Relaxed structures from a DFT study of AlBrCl adsorbed on Al-terminated Al3Ti(110)

They can include metastable forms and reference structures, such as a clean host or a free molecule. Learned potentials proposed many of the starting structures, and made any amorphous part.

A slab (Al67BrClTi18), relaxed in rev-vdW-DF2 with the first 48 atoms held:
87
Lattice="10.842 0 0 -2.7105 12.9145 0 0 0 25" pbc="T T F"
Al 1.355 2.152 6
Al 4.066 2.152 6
Al 6.776 2.152 6
Al 9.487 2.152 6
Al -1.355 6.457 6
Al 1.355 6.457 6
Al 4.066 6.457 6
Al 6.776 6.457 6
Al -1.355 10.762 6
Al 1.355 10.762 6
Al 4.066 10.762 6
Al 6.776 10.762 6
Al 0 0 7.355
Ti 2.711 0 7.355
Al 5.421 0 7.355
Ti 8.132 0 7.355
Ti 0 4.305 7.355
Al 2.71 4.305 7.355
Ti 5.421 4.305 7.355
Al 8.132 4.305 7.355
Al 0 8.61 7.355
Ti 2.711 8.61 7.355
Al 5.421 8.61 7.355
Ti 8.131 8.61 7.355
Al 1.355 2.152 8.71
Al 4.066 2.152 8.71
Al 6.776 2.152 8.71
Al 9.487 2.152 8.71
Al -1.355 6.457 8.71
Al 1.355 6.457 8.71
Al 4.066 6.457 8.71
Al 6.776 6.457 8.71
Al -1.355 10.762 8.71
Al 1.355 10.762 8.71
Al 4.066 10.762 8.71
Al 6.776 10.762 8.71
Ti 0 0 10.066
Al 2.711 0 10.066
Ti 5.421 0 10.066
Al 8.132 0 10.066
Al 0 4.305 10.066
Ti 2.71 4.305 10.066
Al 5.421 4.305 10.066
Ti 8.132 4.305 10.066
Ti 0 8.61 10.066
Al 2.711 8.61 10.066
Ti 5.421 8.61 10.066
Al 8.131 8.61 10.066
Al 1.354 2.153 11.408
Al 4.066 2.152 11.413
Al 6.777 2.152 11.408
Al 9.486 2.153 11.408
Al 4.065 6.449 11.4
Al -1.352 6.458 11.409
Al 1.354 6.46 11.397
Al 6.779 6.454 11.396
Al -1.358 10.766 11.395
Al 1.356 10.77 11.403
Al 4.067 10.759 11.396
Al 6.773 10.762 11.408
Ti 0.003 4.308 12.783
Ti 5.431 4.306 12.784
Ti 2.712 8.609 12.778
Ti 8.132 8.61 12.78
Ti -0.011 12.913 12.785
Ti 5.417 12.912 12.783
Al -0.013 8.648 12.923
Al 5.437 8.575 12.921
Al 10.832 0.009 12.963
Al 2.72 4.318 12.992
Al 8.141 4.297 12.964
Al 2.7 12.9 12.993
Al 1.326 6.449 14.021
Al 6.81 6.45 14.042
Al -1.393 10.772 14.04
Al 4.095 10.769 14.018
Al 1.361 2.15 14.061
Al 4.065 2.152 14.067
Al 6.77 2.155 14.061
Al 9.486 2.152 14.064
Al 4.124 6.418 14.108
Al -1.351 6.469 14.062
Al 1.293 10.805 14.119
Al 6.771 10.752 14.061
Al 2.693 8.623 15.356
Cl 1.474 10.01 16.632
Br 3.945 7.21 16.835

A slab (Al67BrClTi18), relaxed in rev-vdW-DF2 with the first 48 atoms held:
87
Lattice="10.842 0 0 -2.7105 12.9145 0 0 0 25" pbc="T T F"
Al 1.355 2.152 6
Al 4.066 2.152 6
Al 6.776 2.152 6
Al 9.487 2.152 6
Al -1.355 6.457 6
Al 1.355 6.457 6
Al 4.066 6.457 6
Al 6.776 6.457 6
Al -1.355 10.762 6
Al 1.355 10.762 6
Al 4.066 10.762 6
Al 6.776 10.762 6
Al 0 0 7.355
Ti 2.711 0 7.355
Al 5.421 0 7.355
Ti 8.132 0 7.355
Ti 0 4.305 7.355
Al 2.71 4.305 7.355
Ti 5.421 4.305 7.355
Al 8.132 4.305 7.355
Al 0 8.61 7.355
Ti 2.711 8.61 7.355
Al 5.421 8.61 7.355
Ti 8.131 8.61 7.355
Al 1.355 2.152 8.71
Al 4.066 2.152 8.71
Al 6.776 2.152 8.71
Al 9.487 2.152 8.71
Al -1.355 6.457 8.71
Al 1.355 6.457 8.71
Al 4.066 6.457 8.71
Al 6.776 6.457 8.71
Al -1.355 10.762 8.71
Al 1.355 10.762 8.71
Al 4.066 10.762 8.71
Al 6.776 10.762 8.71
Ti 0 0 10.066
Al 2.711 0 10.066
Ti 5.421 0 10.066
Al 8.132 0 10.066
Al 0 4.305 10.066
Ti 2.71 4.305 10.066
Al 5.421 4.305 10.066
Ti 8.132 4.305 10.066
Ti 0 8.61 10.066
Al 2.711 8.61 10.066
Ti 5.421 8.61 10.066
Al 8.131 8.61 10.066
Al 9.488 2.149 11.395
Al 1.352 2.153 11.408
Al 4.063 2.156 11.395
Al 6.777 2.16 11.403
Al -1.354 6.457 11.408
Al 1.355 6.457 11.408
Al 4.065 6.458 11.408
Al 6.776 6.457 11.413
Al -1.353 10.759 11.396
Al 1.359 10.763 11.409
Al 4.065 10.765 11.398
Al 6.776 10.754 11.4
Ti 2.711 0 12.779
Ti 8.133 0 12.779
Ti -0.004 4.302 12.782
Ti 5.411 4.303 12.785
Ti 2.715 8.613 12.784
Ti 8.142 8.61 12.784
Al 5.408 0.038 12.923
Al -2.694 12.88 12.922
Al 2.701 4.314 12.962
Al 8.121 4.29 12.993
Al 0.01 8.602 12.964
Al 5.431 8.623 12.992
Al 4.029 2.162 14.04
Al 9.518 2.16 14.017
Al -1.321 10.755 14.043
Al 4.038 10.754 14.023
Al 1.351 2.142 14.062
Al 6.714 2.193 14.119
Al 1.355 6.457 14.064
Al 4.072 6.455 14.061
Al 6.776 6.457 14.067
Al 9.481 6.46 14.061
Al 6.836 10.723 14.106
Al 1.361 10.773 14.062
Al 8.122 0.011 15.357
Cl 6.894 1.402 16.623
Br 6.653 11.522 16.846

A slab (Al67BrClTi18), relaxed in rev-vdW-DF2 with the first 48 atoms held:
87
Lattice="10.842 0 0 -2.7105 12.9145 0 0 0 25" pbc="T T F"
Al 1.355 2.152 6
Al 4.066 2.152 6
Al 6.776 2.152 6
Al 9.487 2.152 6
Al -1.355 6.457 6
Al 1.355 6.457 6
Al 4.066 6.457 6
Al 6.776 6.457 6
Al -1.355 10.762 6
Al 1.355 10.762 6
Al 4.066 10.762 6
Al 6.776 10.762 6
Al 0 0 7.355
Ti 2.711 0 7.355
Al 5.421 0 7.355
Ti 8.132 0 7.355
Ti 0 4.305 7.355
Al 2.71 4.305 7.355
Ti 5.421 4.305 7.355
Al 8.132 4.305 7.355
Al 0 8.61 7.355
Ti 2.711 8.61 7.355
Al 5.421 8.61 7.355
Ti 8.131 8.61 7.355
Al 1.355 2.152 8.71
Al 4.066 2.152 8.71
Al 6.776 2.152 8.71
Al 9.487 2.152 8.71
Al -1.355 6.457 8.71
Al 1.355 6.457 8.71
Al 4.066 6.457 8.71
Al 6.776 6.457 8.71
Al -1.355 10.762 8.71
Al 1.355 10.762 8.71
Al 4.066 10.762 8.71
Al 6.776 10.762 8.71
Ti 0 0 10.066
Al 2.711 0 10.066
Ti 5.421 0 10.066
Al 8.132 0 10.066
Al 0 4.305 10.066
Ti 2.71 4.305 10.066
Al 5.421 4.305 10.066
Ti 8.132 4.305 10.066
Ti 0 8.61 10.066
Al 2.711 8.61 10.066
Ti 5.421 8.61 10.066
Al 8.131 8.61 10.066
Al 1.355 2.144 11.4
Al 4.069 2.149 11.396
Al 6.78 2.153 11.409
Al 9.486 2.155 11.397
Al -1.354 6.465 11.403
Al 1.357 6.454 11.396
Al 4.063 6.457 11.408
Al 6.774 6.461 11.395
Al -1.355 10.762 11.413
Al 1.356 10.762 11.408
Al 4.066 10.762 11.408
Al 6.775 10.763 11.408
Ti 2.721 0.001 12.784
Ti 8.135 0.003 12.783
Ti 0.001 4.305 12.779
Ti 5.422 4.305 12.78
Ti 2.707 8.607 12.783
Ti 8.121 8.608 12.785
Al 2.726 4.269 12.922
Al 8.118 4.343 12.923
Al 0.01 0.013 12.992
Al -0.01 8.595 12.993
Al 5.411 8.619 12.963
Al 2.72 12.907 12.964
Al 4.1 2.146 14.043
Al 9.459 2.144 14.022
Al 1.386 6.465 14.017
Al 6.739 6.467 14.04
Al 1.414 2.113 14.108
Al 6.781 2.164 14.062
Al 4.061 6.447 14.062
Al 9.425 6.499 14.118
Al -1.355 10.762 14.067
Al 1.349 10.764 14.061
Al 4.066 10.762 14.064
Al 6.782 10.76 14.061
Al -0.014 4.317 15.357
Cl 9.605 5.706 16.629
Br 1.232 2.909 16.841
